Relaxed structures: P63/mmc Na3P(10-10) on Fd-3m Si(111)

2 cells of Na3P(10-10) on 7 of Si(111), with [1-21-3] along [2-31]; the film is strained by +3.7% and +0.7% in the plane and −0.9% along its normal. The learned potential PET-MAD placed the film on the substrate, for up to three pairs of terminations. DFT then relaxed up to 6 Å on each side of the interface, with the rest of the substrate held and the rest of the film rigid, and the same atoms of each slab alone.

The interface (7 H, 72 Na, 24 P and 112 Si atoms), relaxed in r2SCAN+rVV10:
215
Lattice="-1.9202 9.9774 0 -7.6806 -6.6516 0 0 0 64" pbc="T T F"
H -5.749 -3.32 6.714
H -7.669 0.006 6.714
H -3.829 0.006 6.714
H -9.589 3.332 6.714
H -5.749 3.332 6.714
H -1.909 3.332 6.714
H -3.829 6.657 6.714
Si -5.752 -3.322 8.208
Si -7.672 0.004 8.208
Si -3.832 0.004 8.208
Si -9.592 3.33 8.208
Si -5.752 3.33 8.208
Si -1.911 3.33 8.208
Si -3.832 6.655 8.208
Si -7.673 -2.215 8.964
Si -3.833 -2.215 8.964
Si -5.753 1.111 8.964
Si -1.913 1.111 8.964
Si -7.673 4.437 8.964
Si -3.833 4.437 8.964
Si -1.912 7.763 8.964
Si -7.671 -2.214 11.313
Si -3.831 -2.214 11.313
Si -5.751 1.112 11.313
Si -1.911 1.112 11.313
Si -7.671 4.438 11.313
Si -3.831 4.438 11.313
Si -1.911 7.764 11.313
Si -7.671 -4.431 12.093
Si -5.751 -1.106 12.093
Si -1.911 -1.106 12.093
Si -7.671 2.22 12.093
Si -3.831 2.22 12.093
Si -5.751 5.546 12.093
Si -1.91 5.546 12.093
Si -7.681 -4.434 14.44
Si -5.76 -1.109 14.44
Si -1.92 -1.109 14.44
Si -7.681 2.217 14.44
Si -3.84 2.217 14.44
Si -5.76 5.543 14.44
Si -1.92 5.543 14.44
Si -5.76 -3.326 15.223
Si -7.681 0 15.223
Si -3.84 0 15.223
Si 0 0 15.223
Si -5.76 3.326 15.223
Si -1.92 3.326 15.223
Si -3.84 6.652 15.223
Si -5.76 -3.326 17.575
Si -7.681 0 17.575
Si -3.84 0 17.575
Si 0 0 17.575
Si -5.76 3.326 17.575
Si -1.92 3.326 17.575
Si -3.84 6.652 17.575
Si -7.681 -2.217 18.359
Si -3.84 -2.217 18.359
Si -5.76 1.109 18.359
Si -1.92 1.109 18.359
Si -7.681 4.434 18.359
Si -3.84 4.434 18.359
Si -1.92 7.76 18.359
Si -7.681 -2.217 20.711
Si -3.84 -2.217 20.711
Si -5.76 1.109 20.711
Si -1.92 1.109 20.711
Si -7.681 4.434 20.711
Si -3.84 4.434 20.711
Si -1.92 7.76 20.711
Si -7.681 -4.434 21.495
Si -5.76 -1.109 21.495
Si -1.92 -1.109 21.495
Si -7.681 2.217 21.495
Si -3.84 2.217 21.495
Si -5.76 5.543 21.495
Si -1.92 5.543 21.495
Si -7.681 -4.434 23.846
Si -5.76 -1.109 23.846
Si -1.92 -1.109 23.846
Si -7.681 2.217 23.846
Si -3.84 2.217 23.846
Si -5.76 5.543 23.846
Si -1.92 5.543 23.846
Si -5.76 -3.326 24.63
Si -7.681 0 24.63
Si -3.84 0 24.63
Si 0 0 24.63
Si -5.76 3.326 24.63
Si -1.92 3.326 24.63
Si -3.84 6.652 24.63
Si -5.737 -3.307 27.004
Si -7.702 0.005 26.982
Si -3.841 -0.037 26.996
Si -0.004 -0.002 26.967
Si -5.75 3.324 26.982
Si -1.951 3.322 27.017
Si -3.853 6.656 26.983
Si -7.69 -2.22 27.733
Si -5.763 1.096 27.718
Si -7.679 4.434 27.707
Si -1.927 1.085 27.753
Si -3.866 4.458 27.813
Si -1.939 7.765 27.752
Si -3.813 -2.228 27.873
Si -7.65 4.418 30.043
Si -7.709 -2.157 30.107
Si -1.908 1.048 30.115
Si -5.78 1.06 30.085
Si -1.9 7.759 30.097
Si -3.909 4.479 30.201
Si -3.8 -2.214 30.281
Si -7.666 -4.404 30.65
Si -3.859 2.19 30.708
Si -7.651 2.2 30.847
Si -5.778 -1.118 30.93
Si -1.95 5.571 30.917
Si -1.797 -1.128 31.129
Si -5.883 5.548 31.139
Na -2.009 3.106 32.605
Na -8.805 3.923 32.768
Na -3.979 0.178 32.899
Na -5.512 2.795 33.031
Na -7.92 0.149 33.101
Na -6.703 -2.732 33.359
P -1.425 -1.058 33.374
P -6.32 5.455 33.363
Na -3.458 5.881 33.679
Na -3.8 -1.936 34.87
P -5.721 0.644 35.06
P -1.624 3.996 35.101
Na -0.987 1.258 35.217
Na -7.625 2.675 35.178
Na -3.883 2.504 36.107
Na -6.773 5.483 36.186
Na -2.855 8.284 36.153
Na -7.492 -1.044 36.315
P -8.773 3.764 37.548
Na -2.917 5.132 37.501
Na -4.594 -0.435 37.599
Na -0.85 2.907 37.739
P -4.939 7.168 37.669
Na -6.658 1.682 37.806
Na -5.713 -3.205 39.076
P -7.618 -1.019 39.127
Na -1.873 0.121 39.076
P -3.778 2.307 39.127
Na -5.687 4.495 39.074
Na -1.846 7.821 39.074
Na -8.585 3.978 40.445
Na -4.745 7.304 40.445
Na -5.702 0.648 40.503
Na -1.862 3.974 40.503
P -6.66 5.634 41.82
P -2.82 8.96 41.82
Na -6.644 -2.152 41.869
Na -8.598 0.119 41.872
Na -2.803 1.174 41.869
Na -4.758 3.444 41.872
Na -7.634 -4.867 43.278
Na -3.793 -1.542 43.278
P -5.698 0.644 43.33
Na -7.607 2.832 43.276
P -1.858 3.97 43.33
Na -3.767 6.158 43.276
Na -6.665 5.641 44.648
Na -2.825 8.966 44.648
Na -7.622 -1.015 44.705
Na -3.782 2.311 44.705
P -8.58 3.971 46.022
P -4.74 7.297 46.022
Na -4.724 -0.489 46.071
Na -6.678 1.782 46.074
Na -0.883 2.837 46.071
Na -2.838 5.107 46.074
Na -5.713 -3.205 47.48
P -7.618 -1.019 47.532
Na -1.873 0.121 47.48
P -3.778 2.307 47.532
Na -5.687 4.495 47.479
Na -1.846 7.821 47.479
Na -8.585 3.978 48.85
Na -4.745 7.304 48.85
Na -5.702 0.648 48.907
Na -1.862 3.974 48.907
P -6.66 5.634 50.224
P -2.82 8.96 50.224
Na -6.644 -2.152 50.273
Na -8.598 0.119 50.276
Na -2.803 1.174 50.273
Na -4.758 3.444 50.276
Na -7.634 -4.867 51.683
Na -3.793 -1.542 51.683
P -5.698 0.644 51.734
Na -7.607 2.832 51.681
P -1.858 3.97 51.734
Na -3.767 6.158 51.681
Na -7.615 -1.025 53.063
Na -3.775 2.3 53.063
Na -6.663 5.637 53.081
Na -2.823 8.963 53.081
Na -4.721 -0.484 54.44
Na -6.686 1.773 54.445
Na -0.88 2.842 54.44
Na -2.846 5.099 54.445
P -8.584 3.972 54.549
P -4.744 7.298 54.549
Na -5.759 -3.146 55.86
P -7.616 -1.014 55.859
Na -1.919 0.18 55.86
P -3.776 2.312 55.859
Na -5.642 4.442 55.853
Na -1.801 7.768 55.853
Na -5.694 0.647 57.251
Na -1.854 3.973 57.251

The strained slab of P63/mmc Na3P(10-10) alone (72 Na and 24 P atoms), relaxed in r2SCAN+rVV10:
96
Lattice="-1.9202 9.9774 0 -7.6806 -6.6516 0 0 0 38.4" pbc="T T F"
Na -8.582 3.957 6.635
Na -4.742 7.283 6.635
Na -6.595 -2.215 8.023
Na -8.65 0.162 8.021
Na -2.754 1.111 8.023
Na -4.809 3.488 8.021
P -6.663 5.622 8.026
P -2.823 8.948 8.026
P -5.704 0.635 9.327
P -1.864 3.96 9.327
Na -7.64 -4.883 9.44
Na -3.8 -1.557 9.44
Na -7.605 2.829 9.446
Na -3.765 6.154 9.446
Na -7.625 -1.027 10.791
Na -3.784 2.299 10.791
Na -6.669 5.631 10.819
Na -2.829 8.957 10.819
Na -4.724 -0.493 12.199
Na -6.683 1.763 12.199
Na -0.884 2.833 12.199
P -8.582 3.962 12.162
Na -2.842 5.089 12.199
P -4.742 7.288 12.162
Na -5.719 -3.212 13.59
P -7.623 -1.026 13.641
Na -1.878 0.114 13.59
P -3.783 2.299 13.641
Na -5.692 4.488 13.588
Na -1.851 7.813 13.588
Na -5.707 0.641 15.017
Na -8.59 3.97 14.959
Na -1.867 3.967 15.017
Na -4.75 7.296 14.959
P -6.665 5.627 16.334
P -2.825 8.953 16.334
Na -6.649 -2.159 16.383
Na -8.603 0.111 16.386
Na -2.809 1.166 16.383
Na -4.763 3.437 16.386
Na -7.639 -4.875 17.792
Na -3.799 -1.549 17.792
P -5.703 0.636 17.844
Na -7.612 2.825 17.79
P -1.863 3.962 17.844
Na -3.772 6.151 17.79
Na -7.627 -1.022 19.219
Na -3.787 2.304 19.219
Na -6.67 5.633 19.161
Na -2.83 8.959 19.161
P -8.585 3.964 20.536
P -4.745 7.29 20.536
Na -4.729 -0.497 20.585
Na -6.683 1.774 20.588
Na -0.888 2.829 20.585
Na -2.843 5.1 20.588
Na -5.719 -3.212 21.994
P -7.623 -1.026 22.046
Na -1.878 0.114 21.994
P -3.783 2.299 22.046
Na -5.692 4.488 21.992
Na -1.851 7.813 21.992
Na -5.707 0.641 23.421
Na -8.59 3.97 23.364
Na -1.867 3.967 23.421
Na -4.75 7.296 23.364
P -6.665 5.627 24.738
P -2.825 8.953 24.738
Na -6.649 -2.159 24.787
Na -8.603 0.111 24.79
Na -2.809 1.166 24.787
Na -4.763 3.437 24.79
Na -7.639 -4.875 26.197
Na -3.799 -1.549 26.197
P -5.703 0.636 26.248
Na -7.612 2.825 26.195
P -1.863 3.962 26.248
Na -3.772 6.151 26.195
Na -7.621 -1.033 27.577
Na -3.78 2.293 27.577
Na -6.668 5.63 27.595
Na -2.828 8.956 27.595
Na -4.726 -0.491 28.954
Na -6.691 1.766 28.959
Na -0.885 2.835 28.954
Na -2.851 5.092 28.959
P -8.589 3.965 29.063
P -4.749 7.291 29.063
Na -5.765 -3.154 30.374
P -7.621 -1.021 30.373
Na -1.924 0.172 30.374
P -3.781 2.305 30.373
Na -5.647 4.434 30.367
Na -1.806 7.76 30.367
Na -5.7 0.64 31.765
Na -1.859 3.965 31.765
